Relaxed structures: Tc3Ir on amorphous HfO2

The learned potential PET-MAD made the oxide and the electrode by melting and quenching. DFT then relaxed the atoms toward forces of 0.1 eV/Å.

A periodic stack of oxide and electrode (Hf42Ir21O84Tc64), relaxed in r2SCAN:
211
Lattice="10.5 0 0 0 10.5 0 0 0 26.5508" pbc="T T T"
O 4.307 3.575 0.003
Hf 1.308 1.347 0.286
O 5.996 1.434 0.387
Hf 6.332 3.444 0.479
Hf 8.084 0.892 0.692
Hf 2.512 4.338 0.738
O 7.737 5.052 0.68
Hf 0.117 8.303 0.735
O 8.944 9.469 0.984
O 9.982 1.609 1.236
O 1.3 9.997 1.202
O 0.219 4.694 1.263
O 6.98 7.312 1.667
O 1.701 7.552 1.724
O 2.107 2.508 1.813
O 4.116 9.85 1.891
O 7.775 2.691 1.997
O 6.954 10.32 2.158
O 5.696 4.309 2.383
O 2.567 5.255 2.428
O 9.74 7.439 2.403
Hf 9.67 3.081 2.68
Hf 7.344 5.509 2.67
Hf 8.111 8.66 2.82
Hf 2.343 9.17 2.874
Hf 0.749 6.023 3.016
O 4.301 1.797 3.323
O 9.2 4.979 3.271
Hf 5.418 0.077 3.438
O 1.521 0.401 3.748
Hf 2.381 2.358 3.831
O 0.92 3.834 3.886
O 7.686 6.959 4.094
Hf 5.452 3.298 4.184
O 1.399 7.847 4.185
O 3.946 9.391 4.285
O 9.159 9.674 4.299
O 9.348 2.082 4.385
O 6.515 9.096 4.428
O 6.487 1.583 4.627
O 7.192 4.367 4.603
O 3.631 3.637 5.012
Hf 0.025 0.525 5.175
O 0.091 5.933 5.175
Hf 8.583 5.846 5.481
O 4.949 6.285 5.597
O 1.331 2.071 5.677
Hf 4.762 8.247 5.788
Hf 7.753 2.558 5.991
Hf 7.867 9.386 5.959
Hf 0.779 3.996 6.082
Hf 0.937 7.607 6.2
O 9.221 4.008 6.28
O 9.083 7.741 6.263
O 2.852 8.092 6.252
O 8.665 0.696 6.432
O 5.857 3.467 6.44
O 2.206 5.415 6.512
O 0.5 9.611 6.531
Hf 4.193 4.842 6.693
O 5.919 9.844 6.716
Tc 5.155 0.511 8.182
Tc 8.384 7.505 8.192
Ir 3.06 8.557 8.193
Tc 9.304 4.802 8.321
Tc 5.909 2.676 8.363
Tc 6.131 8.426 8.35
Ir 1.839 4.566 8.524
Tc 8.752 0.506 8.567
Tc 0.794 9.936 8.662
Tc 2.755 0.91 8.899
Tc 0.267 2.377 9.009
Tc 6.683 5.596 9.174
Tc 8.287 2.929 9.413
Tc 0.683 6.797 9.419
Tc 4.398 6.85 9.404
Tc 4.317 4.371 9.586
Tc 9.52 8.866 10.108
Tc 4.358 9.599 10.107
Tc 6.878 0.315 10.203
Ir 8.821 6.37 10.442
Ir 2.255 3.153 10.598
Tc 0.042 4.399 10.555
Tc 1.884 8.627 10.707
Ir 4.451 1.533 10.786
Tc 6.797 8.146 10.758
Tc 9.49 0.76 10.989
Tc 6.379 3.228 11.005
Ir 1.468 0.82 11.106
Tc 2.57 6.008 11.172
Tc 6.076 5.82 11.65
Tc 4.329 7.838 11.806
Tc 4.194 3.934 12.106
Tc 8.484 4.312 12.055
Tc 0.299 6.911 12.078
Tc 8.209 9.466 12.431
Tc 5.738 10.177 12.433
Ir 7.701 1.623 12.633
Tc 10.359 2.614 12.613
Ir 0.274 9.465 12.61
Tc 3.219 10.215 12.62
Ir 1.745 4.586 13.067
Ir 8.247 6.796 13.06
Tc 2.382 2.119 13.31
Ir 5.007 1.87 13.523
Tc 6.29 4.193 13.613
Ir 4.128 6.027 13.605
Tc 2.345 7.976 13.575
Tc 6.005 7.79 13.811
Tc 10.017 5.13 14.071
Tc 9.616 0.654 14.285
Ir 8.569 3.112 14.601
Tc 0.001 7.668 14.598
Tc 6.792 0.249 14.734
Tc 4.363 9.787 14.836
Tc 1.616 10.25 14.825
Tc 3.823 3.84 15.018
Tc 8.289 8.789 14.971
Tc 0.7 2.6 15.148
Tc 1.907 5.686 15.375
Ir 6.29 2.645 15.732
Ir 5.751 5.733 15.693
Ir 8.291 6.154 15.701
Tc 3.793 7.535 15.746
Tc 3.256 1.565 15.763
Tc 6.256 8.273 16.478
Ir 10.139 9.841 16.497
Tc 10.11 4.638 16.661
Tc 8.945 1.759 16.787
Tc 1.319 7.876 16.759
Tc 5.416 0.393 16.911
Ir 1.904 3.504 17.314
Ir 3.029 9.76 17.254
Tc 1.175 1.091 17.379
Tc 3.584 5.384 17.355
Tc 9.244 7.696 17.42
Tc 7.433 4.28 17.482
Ir 7.831 10.049 17.517
Ir 4.752 3.224 17.638
Tc 1.169 5.87 18.119
Tc 5.718 6.47 18.149
Tc 6.953 1.945 18.31
Tc 3.468 7.574 18.394
Tc 3.378 1.385 18.53
Tc 9.963 3.067 18.463
Tc 5.358 9.306 18.704
O 7.159 5.547 19.202
O 8.966 7.589 19.442
O 0.668 6.146 19.973
O 9.266 3.746 20.302
O 5.054 7.098 20.336
O 7.078 1.729 20.374
O 6.521 9.547 20.409
Hf 7.194 7.466 20.46
O 0.013 9.991 20.506
O 3.397 1.545 20.571
Hf 7.075 3.969 20.581
Hf 2.104 10.267 20.599
O 2.109 8.234 20.758
O 5.095 3.941 20.92
Hf 10.453 7.901 20.91
Hf 8.469 0.046 20.987
Hf 5.328 0.701 21.186
Hf 0.278 4.698 21.231
O 4.024 9.663 21.53
O 1.215 2.869 21.68
Hf 3.414 3.285 21.688
O 8.475 8.634 21.684
O 7.072 5.899 21.784
Hf 3.903 7.652 21.828
O 2.317 5.146 21.894
O 9.893 6.214 22.164
O 9.359 1.111 22.549
O 1.819 0.254 22.577
O 6.953 0.376 22.581
O 7.381 3.465 22.579
O 4.649 1.978 22.703
O 0.334 8.456 22.889
Hf 0.589 1.794 23.256
O 5.352 8.193 23.302
O 4.508 5.726 23.376
Hf 6.532 5.09 23.573
O 2.724 7.47 23.57
O 2.864 3.314 23.815
Hf 2.416 5.31 23.949
Hf 8.02 2.159 24.015
O 9.807 3.127 24.084
Hf 9.782 7.123 24.086
Hf 1.722 9.329 24.131
Hf 6.723 9.566 24.116
O 0.513 5.493 24.5
O 8.284 5.489 24.544
O 8.068 8.112 24.586
O 5.24 0.376 24.651
Hf 4.404 2.252 24.766
O 6.18 3.284 24.765
O 0.859 0.596 24.945
Hf 4.394 7.301 24.989
O 7.925 0.411 25.203
O 0.498 8.361 25.314
O 5.927 6.014 25.454
O 3.306 9.01 25.518
O 3.051 5.874 25.809
Hf 9.773 4.451 25.909
O 8.292 2.833 26.023
O 1.145 3.287 26.001
O 5.878 8.611 25.954
O 3.257 1.167 26.103
O 9.543 6.679 26.294
Hf 7.477 6.963 26.268
Hf 4.625 10.221 26.542

A periodic stack of oxide and electrode (Hf42Ir21O84Tc64), relaxed in r2SCAN:
211
Lattice="10.5 0 0 0 10.5 0 0 0 26.5258" pbc="T T T"
O 9.915 0.328 0.129
O 7.01 0.875 0.089
O 4.297 3.582 0.066
Hf 3.19 1.927 0.343
O 1.666 5.911 0.445
Hf 6.429 2.941 0.714
O 8.418 3.529 0.785
O 4.079 6.198 1.022
Hf 5.516 10.32 0.988
O 1.584 8.552 1.089
O 4.319 8.646 1.073
O 9.899 5.497 1.226
Hf 5.925 6.964 1.21
O 7.024 8.934 1.222
O 9.636 8.36 1.36
O 4.899 1.736 1.644
Hf 0.036 3.623 1.609
O 2.488 0.457 1.726
O 2.205 3.11 1.779
Hf 0.286 10.118 1.793
O 7.655 6.178 1.96
Hf 0.572 6.896 2.121
O 5.702 4.37 2.242
Hf 3.701 4.612 2.272
O 0.061 1.707 2.481
O 7.125 2.252 2.749
O 8.974 10.212 2.844
Hf 8.107 8.234 2.889
O 5.311 10.191 2.979
O 0.998 4.903 3.118
O 5.982 7.554 3.15
Hf 3.364 9.262 3.107
O 2.197 7.458 3.268
Hf 2.138 1.69 3.48
Hf 7.352 4.612 3.509
O 9.689 7.178 3.668
O 1.276 10.068 3.728
Hf 8.744 1.467 3.817
O 3.727 3.031 3.816
O 9.184 3.625 3.772
Hf 5.425 1.646 3.915
O 3.924 5.594 3.966
O 3.565 0.537 4.361
O 7.705 8.802 4.748
O 6.11 3.742 4.78
O 7.476 6.129 4.8
O 3.975 8.338 4.815
O 7.045 1.016 4.989
O 1.05 2.332 4.978
Hf 0.486 4.207 4.967
Hf 5.917 7.649 5.247
Hf 2.644 6.883 5.255
O 9.44 0.619 5.499
O 0.824 7.797 5.529
Hf 4.296 4.225 5.596
O 2.244 4.878 5.698
Hf 0.554 9.806 5.702
Hf 9.114 7.098 5.772
O 4.731 2.13 6.093
O 9.919 5.306 6.19
O 4.791 6.145 6.279
O 5.642 9.568 6.29
O 2.323 10.039 6.499
Hf 7.675 10.133 6.468
O 9.424 8.963 6.624
Hf 4.126 0.331 6.807
O 7.335 7.74 6.835
Tc 6.071 2.842 7.666
Ir 2.322 6.57 8.235
Ir 10.257 5.969 8.268
Tc 4.821 5.488 8.43
Tc 4.548 8.166 8.523
Tc 1.948 9.423 8.472
Tc 9.879 8.837 8.597
Tc 8.114 2.363 8.794
Ir 7.35 4.891 8.832
Tc 7.363 7.328 8.778
Ir 0.176 0.796 9.102
Ir 2.722 1.49 9.124
Tc 3.024 3.991 9.067
Ir 10.393 3.421 9.178
Ir 5.347 0.691 9.318
Ir 7.988 10.471 9.396
Tc 5.513 3.305 9.948
Tc 0.852 7.562 10.066
Tc 6.111 8.894 10.307
Tc 3.435 9.683 10.33
Tc 3.587 6.979 10.418
Tc 1.317 5.131 10.547
Tc 9.259 5.677 10.569
Tc 8.737 8.154 10.746
Ir 5.884 5.801 11.045
Tc 9.358 1.788 11.091
Tc 7.773 3.674 11.131
Tc 1.403 2.531 11.154
Tc 0.297 9.789 11.172
Tc 4.031 1.704 11.387
Tc 3.639 4.497 11.622
Ir 6.752 1.079 11.709
Tc 2.164 8.131 12.313
Tc 8.508 9.881 12.513
Tc 10.226 4.208 12.587
Tc 10.181 7.191 12.636
Ir 6.658 7.848 12.586
Tc 4.881 9.8 12.616
Tc 2.298 0.203 12.667
Ir 5.771 3.408 12.736
Ir 4.273 6.725 12.983
Ir 8.024 5.504 13.081
Tc 0.095 1.422 13.161
Tc 1.8 5.459 13.282
Tc 8.186 2.628 13.59
Tc 2.101 2.98 13.705
Tc 0.309 9.433 13.871
Tc 4.194 1.55 14.007
Tc 6.625 0.451 14.359
Tc 8.413 7.998 14.449
Tc 4.175 4.485 14.476
Tc 3.384 9.284 14.522
Tc 1.604 7.403 14.811
Tc 9.963 5.796 14.946
Tc 6.292 6.093 14.857
Ir 5.823 8.658 15.049
Tc 9.044 0.388 15.067
Tc 10.39 3.13 15.122
Ir 1.823 0.835 15.348
Tc 5.996 2.742 15.367
Tc 7.916 4.317 15.579
Ir 3.922 6.782 15.704
Tc 1.774 4.906 16.046
Tc 10.207 8.352 16.184
Tc 4.419 0.32 16.337
Tc 3.401 2.834 16.472
Tc 7.834 9.444 16.804
Ir 8.249 6.708 16.93
Tc 9.061 1.951 16.964
Tc 2.421 8.856 16.95
Tc 5.166 4.679 17.072
Ir 9.844 4.537 17.282
Tc 5.808 7.487 17.327
Ir 6.68 1.077 17.366
Ir 1.044 2.544 17.458
Tc 0.204 10.452 17.464
Tc 7.222 3.509 17.939
Tc 0.733 6.772 17.872
Tc 2.707 0.647 18.077
Tc 3.288 6.639 18.116
Tc 5.365 9.521 18.315
Tc 2.713 4.394 18.418
Tc 4.851 2.413 18.468
Tc 9.469 8.556 18.646
Tc 1.369 9.181 19.139
O 7.827 4.009 19.703
O 10.292 6.792 19.703
Hf 8.209 6.066 19.769
O 7.911 8.131 20.002
O 2.286 0.374 20.123
Hf 1.168 2.192 20.25
O 5.34 9.781 20.351
O 4.75 2.413 20.533
O 1.803 4.173 20.487
O 6.528 5.855 20.879
O 9.932 2.029 20.979
Hf 6.168 3.935 20.95
Hf 4.037 0.588 21.209
Hf 0.87 6.038 21.259
O 9.349 5.506 21.528
Hf 7.012 9.105 21.48
O 8.986 10.016 21.685
O 2.928 6.122 21.921
O 2.403 2.076 22.006
O 7.574 3.193 22.222
O 0.768 7.745 22.288
O 3.046 9.5 22.334
O 6.767 0.506 22.417
Hf 8.654 1.419 22.372
Hf 2.891 4.007 22.394
O 5.439 8.152 22.64
O 4.899 4.147 22.691
O 8.068 7.957 22.867
O 0.896 4.756 22.986
Hf 3.45 7.648 23.134
Hf 9.957 8.936 23.119
Hf 8.864 4.559 23.176
O 4.453 0.98 23.262
O 0.642 0.084 23.698
O 9.651 2.744 23.699
O 7.167 5.37 23.99
Hf 2.806 0.128 24.062
Hf 6.62 7.375 24.133
O 8.532 0.555 24.393
Hf 6.182 0.815 24.441
O 2.988 4.106 24.439
O 4.748 6.565 24.648
O 2.119 6.766 24.621
Hf 5.108 4.471 24.768
O 9.673 5.363 24.922
O 3.2 8.912 24.892
O 6.26 2.761 25.031
O 9.607 8.495 25.003
O 6.539 9.35 25.009
Hf 10.402 1.486 25.074
Hf 1.224 5.045 25.058
O 1.935 1.387 25.403
O 4.428 0.614 25.812
O 7.408 7.255 26.066
Hf 8.35 9.447 26.127
O 0.473 3.282 26.188
O 6.361 4.979 26.447
Hf 2.863 7.518 26.436
Hf 8.356 5.471 26.481

A periodic stack of oxide and electrode (Hf42Ir21O84Tc64), relaxed in r2SCAN:
211
Lattice="10.5 0 0 0 10.5 0 0 0 26.567" pbc="T T T"
Hf 1.345 0.711 0.071
Hf 4.819 5.863 0.383
O 2.935 7.783 0.364
O 8.836 0.815 0.554
O 7.284 9.21 0.646
Hf 7.841 3.953 0.686
O 6.957 5.716 0.795
O 9.227 7.489 0.792
O 0.481 9.404 0.763
O 5.366 1.334 1.143
Hf 3.92 2.95 1.061
Hf 0.926 7.468 1.154
O 2.691 0.115 1.547
O 1.944 3.658 1.508
O 5.296 7.469 1.6
Hf 4.092 9.179 1.617
Hf 7.353 7.496 1.751
O 0.56 1.208 1.978
O 9.627 3.675 1.951
O 4.341 4.805 2.024
O 7.294 2.773 2.195
Hf 9.168 1.69 2.502
O 0.58 6.23 2.695
O 2.443 8.355 2.905
O 7.717 0.383 3.087
O 4.141 2.506 3.06
Hf 0.806 4.17 3.148
Hf 5.99 1.524 3.163
Hf 1.231 10.213 3.161
O 10.187 8.686 3.343
O 4.913 10.073 3.257
O 7.14 8.4 3.501
O 7.765 5.952 3.596
Hf 4.318 4.37 4.021
O 2.463 5.121 4.099
O 10.154 0.495 4.306
O 1.337 2.719 4.347
O 8.86 2.562 4.393
Hf 10.019 6.839 4.431
Hf 8.594 9.582 4.393
O 6.125 3.464 4.546
O 4.789 6.324 4.512
Hf 2.76 7.109 4.5
O 2.535 0.24 4.633
O 9.977 4.863 4.738
Hf 7.98 4.333 4.854
Hf 6.639 7.121 5.128
O 5.99 1.019 5.164
Hf 4.525 10.026 5.247
O 1.084 7.165 5.46
O 8.634 7.823 5.482
Hf 2.357 1.917 5.782
O 3.876 3.351 5.841
O 3.412 8.404 5.84
O 5.881 8.727 5.98
Hf 9.404 1.654 6.134
O 8.403 10.48 6.173
O 7.103 5.541 6.286
Hf 5.608 2.491 6.528
O 7.823 2.984 6.577
O 4.08 0.947 6.675
O 0.768 1.672 6.892
Tc 4.481 7.986 7.596
Ir 7.966 10.259 8.223
Tc 6.29 6.002 8.329
Tc 4.473 0.169 8.545
Tc 7.901 3.364 8.571
Ir 1.539 0.613 8.746
Tc 2.308 8.646 8.855
Ir 10.293 9.106 8.949
Ir 8.181 7.631 9.058
Ir 0.643 6.666 9.342
Tc 6.508 1.316 9.426
Tc 5.479 3.876 9.354
Tc 5.814 8.681 9.432
Ir 0.096 3.95 9.464
Tc 3.993 6.447 9.483
Tc 9.237 1.652 9.707
Tc 3.701 2.216 9.812
Tc 8.55 5.263 10.002
Ir 2.573 4.594 10.219
Tc 8.31 9.795 10.645
Tc 2.963 10.28 10.712
Tc 1.356 2.101 10.875
Tc 5.727 5.787 11.112
Tc 2.172 7.877 11.199
Tc 6.999 3.174 11.301
Tc 9.948 7.829 11.282
Tc 0.315 10.372 11.261
Tc 5.372 0.493 11.456
Tc 7.465 7.409 11.47
Ir 0.569 5.483 11.644
Tc 4.642 8.327 11.601
Tc 9.727 3.137 11.825
Tc 4.399 3.51 11.86
Tc 8.233 1.11 12.335
Tc 8.252 5.118 12.46
Tc 3.387 5.901 12.575
Tc 3.271 1.41 12.835
Tc 1.927 3.659 12.91
Tc 6.991 9.355 12.974
Tc 1.903 9.724 13.148
Tc 0.309 1.585 13.44
Tc 5.985 4.517 13.526
Ir 5.74 7.111 13.525
Tc 0.844 7.326 13.513
Ir 5.948 1.892 13.607
Ir 9.874 9.605 13.684
Ir 8.621 7.347 13.825
Tc 10.153 4.842 14.135
Tc 4.804 9.902 14.091
Tc 8.4 2.873 14.424
Tc 3.225 7.888 14.461
Tc 3.754 3.291 14.802
Ir 2.118 5.432 14.939
Tc 7.538 0.238 14.99
Tc 2.5 0.819 15.192
Ir 7.799 5.443 15.289
Tc 1.204 3.005 15.446
Tc 4.662 5.798 15.501
Tc 6.71 8.071 15.652
Ir 1.188 9.045 15.699
Ir 9.977 0.833 15.759
Tc 4.996 1.293 15.91
Tc 10.379 6.519 16.008
Tc 6.073 3.705 16.146
Tc 9.021 8.778 16.206
Tc 3.838 9.339 16.544
Tc 9.455 4.057 16.732
Tc 7.842 1.968 16.922
Ir 2.778 6.996 16.913
Tc 2.978 2.539 17.306
Tc 6.378 9.942 17.265
Ir 1.495 4.723 17.548
Tc 4.373 4.686 17.743
Tc 7.498 6.172 17.689
Ir 5.218 7.49 17.662
Tc 0.499 2.084 17.812
Tc 2.469 0.077 17.979
Ir 0.049 9.977 18.025
Ir 5.498 2.16 18.228
Tc 9.858 6.252 18.345
Tc 7.46 3.897 18.592
Tc 8.274 0.629 18.82
Tc 8.716 8.508 19.072
Tc 10.03 3.834 19.202
Tc 6.532 8.899 19.455
O 4.126 5.079 19.809
Hf 2.338 5.944 19.992
O 0.449 6.874 20.028
O 2.734 10.359 20.009
O 4.424 2.356 20.08
Hf 5.871 5.804 20.345
O 1.071 2.902 20.487
O 2.85 7.799 20.51
O 6.832 3.8 20.644
Hf 1.083 8.916 20.612
O 8.064 1.251 20.735
Hf 2.7 1.705 20.78
O 5.489 7.735 20.811
Hf 6.073 1.723 21.087
O 6.103 10.133 21.075
O 9.652 4.556 21.152
Hf 9.364 6.772 21.475
Hf 4.22 9.198 21.54
Hf 8.467 9.853 21.527
O 7.391 5.99 21.762
O 2.118 5.146 21.879
O 10.35 10.197 22.083
O 4.227 0.922 22.181
O 0.371 7.794 22.263
O 2.355 9.541 22.322
Hf 0.683 3.708 22.409
Hf 8.002 4.089 22.399
O 4.827 5.845 22.488
O 7.995 8.225 22.537
O 1.916 2.057 22.721
O 6.763 2.478 22.867
O 9.483 2.822 23.298
O 9.487 5.636 23.303
Hf 6.414 7.015 23.397
O 4.966 8.658 23.363
Hf 3.216 5.481 23.713
Hf 0.864 9.196 23.658
O 4.035 3.446 23.847
Hf 3.376 1.462 24.035
O 6.961 4.856 24.019
O 2.372 7.347 24.065
O 1.453 4.34 24.189
Hf 5.878 3.25 24.558
O 5.251 1.257 24.808
O 7.96 0.018 24.853
O 10.196 8.122 24.937
O 2.505 10.16 24.898
O 0.007 0.128 25.021
Hf 9.195 1.744 25.007
O 4.855 6.642 25.015
O 7.591 7.295 25.025
Hf 3.74 8.424 25.031
Hf 9.289 6.302 25.159
O 7.434 2.466 25.797
O 9.29 4.415 25.939
O 2.851 2.068 26.046
O 0.304 2.364 26.039
O 3.173 4.918 26.061
Hf 1.229 4.19 26.186
Hf 9.114 9.339 26.24
Hf 6.452 0.399 26.253
O 0.666 6.096 26.346
O 4.867 9.556 26.342
O 5.495 3.861 26.515

A periodic stack of oxide and electrode (Hf42Ir21O84Tc64), relaxed in r2SCAN:
211
Lattice="10.5 0 0 0 10.5 0 0 0 26.4328" pbc="T T T"
Hf 7.871 4.504 0.027
Hf 0.285 1.398 0.164
Hf 8.017 9.447 0.199
O 1.821 7.838 0.343
Hf 5.132 6.588 0.496
O 9.451 7.742 0.713
O 1.796 0.279 0.932
O 1.238 5.393 1.029
O 4.375 0.035 1.075
O 6.92 0.635 1.1
O 4.333 2.673 1.101
O 6.535 8.266 1.156
O 1.692 2.876 1.372
O 6.381 5.162 1.402
O 9.697 2.158 1.644
O 8.922 4.805 1.727
O 3.73 5.425 1.731
O 3.955 8.003 1.705
O 9.031 9.906 1.995
Hf 3.066 1.336 2.304
Hf 2.228 6.934 2.274
Hf 0.245 3.989 2.372
Hf 4.968 3.987 2.641
Hf 5.436 9.271 2.625
Hf 8.123 1.249 2.673
Hf 9.646 8.021 2.777
O 6.829 2.954 2.896
O 1.021 8.74 3.028
O 0.419 6.237 3.246
O 4.005 10.443 3.528
Hf 7.762 4.771 3.554
O 1.627 1.248 3.702
O 3.766 2.787 3.658
O 6.954 10.306 3.674
O 8.276 6.733 3.767
O 9.357 3.492 3.897
O 1.486 3.992 3.901
O 5.714 5.243 4.092
O 2.921 6.681 4.223
O 5.134 8.171 4.266
O 9.22 0.97 4.477
Hf 0.619 10.217 4.57
O 9.37 8.92 4.676
Hf 1.386 5.625 5.143
Hf 2.382 2.68 5.299
Hf 4.575 6.479 5.43
Hf 4.012 9.781 5.488
Hf 7.79 10.188 5.53
O 8.235 4.77 5.655
O 2.038 9.57 5.656
Hf 9.404 2.756 5.847
O 3.134 4.614 5.818
Hf 8.678 6.909 5.812
O 3.799 1.392 5.999
O 0.699 1.538 5.996
O 0.144 6.972 5.983
O 5.871 10.387 6.097
O 0.508 4.031 6.274
O 7.727 1.63 6.389
O 5.71 3.771 6.543
O 7.539 8.388 6.463
O 4.337 8.135 6.644
Hf 5.678 1.775 6.872
Tc 7.068 4.995 7.492
Tc 2.808 5.371 7.782
Tc 0.725 6.932 7.914
Tc 0.748 1.225 8.015
Tc 6.934 7.232 8.114
Tc 0.45 3.938 8.418
Ir 5.016 3.779 8.535
Tc 4.874 8.938 8.575
Tc 0.486 9.297 8.773
Tc 9.092 0.721 9.038
Tc 9.225 5.948 8.996
Tc 4.531 6.369 8.994
Tc 4.42 1.102 9.247
Tc 2.591 3.125 9.417
Ir 8.521 3.383 9.521
Tc 2.663 8.145 9.555
Ir 8.536 8.622 9.621
Ir 2.098 0.381 10.088
Tc 6.739 5.206 10.062
Tc 6.655 10.456 10.06
Tc 1.976 5.556 10.178
Tc 0.25 2.183 10.451
Ir 6.155 2.552 10.579
Ir 6.133 7.899 10.637
Tc 0.203 7.503 10.657
Ir 4.304 4.531 10.958
Tc 10.197 4.759 11.11
Ir 4.27 9.741 11.109
Tc 10.141 10.214 11.109
Tc 8.358 1.553 11.533
Tc 8.371 6.71 11.495
Tc 3.768 7.127 11.595
Tc 3.767 1.86 11.724
Tc 1.937 3.745 12.028
Tc 1.903 8.913 12.022
Tc 7.873 9.272 12.141
Ir 7.856 4.112 12.167
Tc 6.008 0.693 12.56
Tc 1.369 1.065 12.633
Ir 6.005 6.022 12.611
Ir 1.388 6.352 12.699
Tc 10.068 2.935 13.038
Tc 5.437 3.372 13.095
Ir 10.055 8.208 13.172
Tc 5.485 8.549 13.256
Ir 3.608 5.209 13.527
Ir 3.625 0.023 13.627
Tc 9.537 5.568 13.637
Tc 9.51 0.388 13.668
Ir 7.67 2.218 14.105
Tc 3.067 7.934 14.153
Tc 3.117 2.636 14.277
Tc 7.646 7.459 14.283
Tc 7.119 4.768 14.598
Tc 1.194 9.719 14.618
Tc 1.252 4.475 14.661
Tc 7.103 10.15 14.672
Tc 5.318 1.45 15.147
Ir 0.734 1.888 15.196
Tc 5.368 6.667 15.266
Tc 0.328 7.038 15.475
Tc 9.366 3.8 15.743
Tc 4.729 4.121 15.662
Ir 9.285 9.146 15.703
Tc 4.805 9.359 15.764
Tc 2.801 6.137 15.861
Ir 2.943 0.689 16.148
Tc 8.863 1.216 16.219
Tc 7.051 3.095 16.66
Tc 6.995 8.366 16.655
Ir 2.461 8.657 16.736
Ir 7.536 5.798 16.8
Tc 2.321 3.135 16.948
Tc 0.587 10.44 17.051
Tc 6.44 0.395 17.245
Tc 0.55 4.941 17.394
Tc 9.489 7.307 17.528
Tc 4.718 2.323 17.559
Tc 0.05 2.275 17.857
Tc 3.545 5.038 17.913
Ir 8.779 9.877 18.091
Tc 4.247 10.108 18.116
Tc 1.814 6.769 18.218
Tc 5.83 4.509 18.399
Tc 9.003 4.476 18.455
O 0.015 7.462 19.307
Hf 2.9 1.298 19.723
O 0.877 1.174 19.898
Hf 0.645 9.332 20.007
O 4.805 0.261 20.096
O 2.684 9.57 20.135
O 9.203 10.173 20.285
O 9.543 3.124 20.359
O 6.005 4.655 20.416
O 8.454 5.545 20.364
O 6.392 8.462 20.415
O 3.967 2.845 20.578
O 7.075 1.929 20.778
Hf 3.602 4.899 20.836
Hf 10.499 6.024 20.914
O 4.471 6.837 20.86
O 1.665 4.988 21.117
Hf 6.537 6.552 21.142
Hf 4.383 8.901 21.105
Hf 7.82 3.716 21.264
O 0.945 7.742 21.509
Hf 7.771 9.523 21.486
Hf 10.091 1.497 21.563
Hf 5.323 1.603 21.614
O 8.445 7.724 22.022
O 0.678 10.239 22.034
O 3.377 1.036 22.235
O 5.853 10.123 22.367
O 4.256 4.69 22.724
O 8.588 0.399 22.809
O 7.112 5.148 22.762
O 9.855 5.442 22.789
O 0.945 2.385 22.863
O 8.908 2.881 22.874
O 3.514 8.711 22.933
O 6.113 7.466 22.997
Hf 1.46 8.809 23.133
O 6.219 2.496 23.281
Hf 8.1 6.668 23.814
Hf 0.02 3.9 23.945
Hf 2.639 1.413 23.971
Hf 5.403 4.274 24.178
Hf 5.607 9.028 24.164
Hf 8.037 1.636 24.347
O 0.218 7.778 24.319
O 1.763 10.187 24.735
O 3.965 2.765 24.911
O 7.558 8.329 24.91
O 4.176 0.186 24.97
O 1.374 5.077 24.963
O 6.698 0.17 25.072
O 1.411 2.531 25.332
O 9.18 5.594 25.299
O 6.649 5.718 25.288
O 9.313 3.02 25.413
O 4.523 8.102 25.587
O 9.273 0.396 25.691
O 4.201 5.219 25.674
O 6.72 2.937 25.754
Hf 0.32 6.724 25.956
Hf 5.352 1.381 26.214
Hf 2.614 4.087 26.297
Hf 3.043 9.422 26.347
